Relaxed structures: C2/c CaAl4O7(110) on C2/c CaGa4O7(110)

1 cell of CaAl4O7(110) on 1 of CaGa4O7(110), with [001] along [001]; the film is strained by +4.6% and +1.7% in the plane and −2.6% along its normal. The learned potential PET-MAD placed the film on the substrate, for up to three pairs of terminations. DFT then relaxed up to 6 Å on each side of the interface, with the rest of the substrate held and the rest of the film rigid, and the same atoms of each slab alone.

The interface (24 Al, 12 Ca, 24 Ga and 84 O atoms), relaxed in r2SCAN+rVV10:
144
Lattice="5.6186 0 0 -1.6825 7.8005 0 0 0 56" pbc="T T F"
O 3.263 6.097 6.817
Ga -0.853 5.439 7.431
O 2.579 1.965 7.511
O 0.395 6.653 7.754
Ca 0.824 0.829 7.931
Ga 2.114 6.284 8.243
O -0.76 3.865 8.293
Ga 3.131 3.064 8.742
O 2.031 4.598 9.114
O 3.022 7.569 9.168
Ga 0.437 3.843 9.762
O 0.767 2.062 9.926
O 3.601 2.489 10.444
Ga 4.113 0.732 10.576
O -0.192 4.8 11.146
O 0.786 7.767 11.125
Ga 1.304 1.359 11.53
Ga 0.664 6.132 12.036
O 5.265 0.642 12.051
Ca 3.658 3.85 12.336
O 2.391 5.765 12.527
O 1.89 2.442 12.846
Ga 3.473 7.047 13.307
O -0.418 6.465 13.5
O -0.694 3.424 14.213
Ga 1.034 2.841 14.405
O 2.618 7.447 14.867
O 2.116 4.124 15.185
Ca 0.849 6.039 15.376
O 0.925 1.446 15.662
Ga 3.843 3.757 15.677
Ga 4.893 0.714 16.196
O -0.92 5.11 16.55
O 3.734 2.123 16.602
Ga 2.084 1.384 17.127
O 0.849 7.409 17.278
O 5.341 0.008 17.832
Ga 4.106 6.033 17.983
O 2.455 5.293 18.509
O 1.491 2.307 18.561
Ga 1.296 6.703 18.915
Ga 2.346 3.66 19.434
O -0.354 5.971 19.449
Ca -0.278 1.378 19.735
O 4.074 3.292 19.925
O 1.89 7.77 20.244
Ga -0.463 4.575 20.705
O 1.265 3.993 20.898
O 0.989 0.952 21.611
Ga 2.717 0.369 21.804
O 4.3 4.974 22.265
O 3.798 1.652 22.584
Ca 2.531 3.567 22.774
Ga -0.097 1.28 23.063
O 0.923 6.779 23.059
Ga -0.724 6.044 23.588
O 0.755 2.633 23.928
O 3.731 7.448 23.984
Ga 2.085 6.711 24.518
O 2.527 4.94 24.674
O -0.286 5.328 25.22
Ga 0.166 3.556 25.355
O 4.143 2.819 25.893
O 1.486 7.63 25.947
Ga 2.976 4.221 26.299
Ga 4.045 1.177 26.799
O 1.331 3.466 26.806
Ca -0.269 6.67 27.148
O 0.145 0.794 27.302
O 3.514 5.288 27.639
Ga 1.243 2.073 28.058
O 2.975 1.519 28.261
O 1.108 6.314 29.032
Al 2.755 5.699 29.155
O 0.442 2.519 29.618
O 3.91 6.855 29.846
Ca 4.269 1.019 30.082
O 2.608 4.362 30.356
Al -0.04 6.568 30.356
Al 1.03 3.606 30.832
O -0.164 4.925 31.139
O 2.324 0.126 31.223
Al 3.847 4.244 31.661
O 4.21 2.539 31.888
O 1.429 2.824 32.352
Al 1.791 1.114 32.546
O 3.312 5.221 32.993
O 0.184 0.421 33.063
Al 4.616 1.745 33.392
O 3.033 0.98 33.845
Al 3.995 6.581 33.848
Ca 1.41 4.311 34.23
O 0.027 6.294 34.424
O -0.42 2.786 34.635
Al 1.216 7.46 35.057
O 2.855 6.828 35.18
O 2.885 3.88 36.04
Al 4.524 3.248 36.163
O 2.224 0.122 36.584
O 0.095 4.413 36.795
Ca -1.288 6.397 36.99
O 4.388 1.923 37.374
Al 1.746 4.125 37.37
Al 2.804 1.16 37.837
O 1.616 2.483 38.146
O 2.451 5.479 38.222
Al 0.016 1.781 38.664
O 0.4 0.077 38.874
O 3.235 0.369 39.343
Al 1.936 6.466 39.553
O -0.499 2.767 39.996
O 0.336 5.764 40.073
Al -0.853 7.086 40.38
Al 0.206 4.121 40.848
O 3.182 6.323 40.843
Ca 3.241 1.849 41.227
O 1.857 3.833 41.422
O 1.411 0.324 41.633
Al 3.047 4.998 42.055
O -0.933 4.366 42.177
O 4.716 1.419 43.038
Al 0.736 0.787 43.16
O 2.372 5.461 43.582
O 1.926 1.952 43.793
Ca 0.543 3.935 43.988
Al 3.57 1.651 44.371
O -1.073 7.265 44.366
Al 2.959 6.51 44.812
O 3.45 0.016 45.158
O 4.254 2.989 45.26
Al 0.16 7.107 45.682
O 0.535 5.395 45.861
O 3.394 5.708 46.297
Al 3.688 4.011 46.537
O 1.313 0.313 46.993
O 2.124 3.302 47.159
Al 0.984 4.734 47.448
Al 2.005 1.622 47.923
O -0.668 3.926 47.857
Ca 3.228 7.097 48.177
O 3.671 1.353 48.433
O 1.568 5.833 48.585
Al 4.956 2.423 48.697
O 0.796 1.769 49.182

The strained slab of C2/c CaAl4O7(110) alone (24 Al, 6 Ca and 42 O atoms), relaxed in r2SCAN+rVV10:
72
Lattice="5.6186 0 0 -1.6825 7.8005 0 0 0 33.6" pbc="T T F"
O 1.166 6.458 6.725
Al 2.625 5.826 7.224
O 0.373 2.432 7.326
O 3.913 6.892 7.474
Ca 4.37 1.148 7.745
Al -0.038 6.621 7.985
O 2.627 4.319 8.055
Al 0.976 3.515 8.466
O -0.164 4.943 8.76
O 2.334 0.13 8.92
Al 3.888 4.231 9.373
O 4.179 2.534 9.614
O 1.419 2.85 10.049
Al 1.795 1.139 10.226
O 3.316 5.258 10.646
O 0.186 0.429 10.748
Al 4.611 1.732 11.099
O 3.024 0.981 11.543
Al 4.001 6.596 11.537
Ca 1.41 4.311 11.921
O 0.027 6.294 12.115
O -0.42 2.786 12.326
Al 1.216 7.46 12.748
O 2.855 6.828 12.87
O 2.885 3.88 13.731
Al 4.524 3.248 13.854
O 2.224 0.122 14.275
O 0.095 4.413 14.486
Ca -1.288 6.397 14.681
O 4.388 1.923 15.065
Al 1.746 4.125 15.061
Al 2.804 1.16 15.528
O 1.616 2.483 15.837
O 2.451 5.479 15.913
Al 0.016 1.781 16.355
O 0.4 0.077 16.565
O 3.235 0.369 17.034
Al 1.936 6.466 17.244
O -0.499 2.767 17.687
O 0.336 5.764 17.764
Al -0.853 7.086 18.071
Al 0.206 4.121 18.539
O 3.182 6.323 18.534
Ca 3.241 1.849 18.918
O 1.857 3.833 19.113
O 1.411 0.324 19.323
Al 3.047 4.998 19.745
O -0.933 4.366 19.868
O 4.716 1.419 20.729
Al 0.736 0.787 20.851
O 2.372 5.461 21.273
O 1.926 1.952 21.484
Ca 0.543 3.935 21.679
Al 3.57 1.651 22.062
O -1.073 7.265 22.057
Al 2.959 6.51 22.503
O 3.45 0.016 22.849
O 4.254 2.989 22.951
Al 0.16 7.107 23.373
O 0.535 5.395 23.552
O 3.394 5.708 23.988
Al 3.688 4.011 24.228
O 1.313 0.313 24.684
O 2.124 3.302 24.85
Al 0.984 4.734 25.139
O -0.668 3.926 25.548
Al 2.005 1.622 25.614
Ca 3.228 7.097 25.868
O 3.671 1.353 26.123
O 1.568 5.833 26.276
Al 4.956 2.423 26.387
O 0.796 1.769 26.873
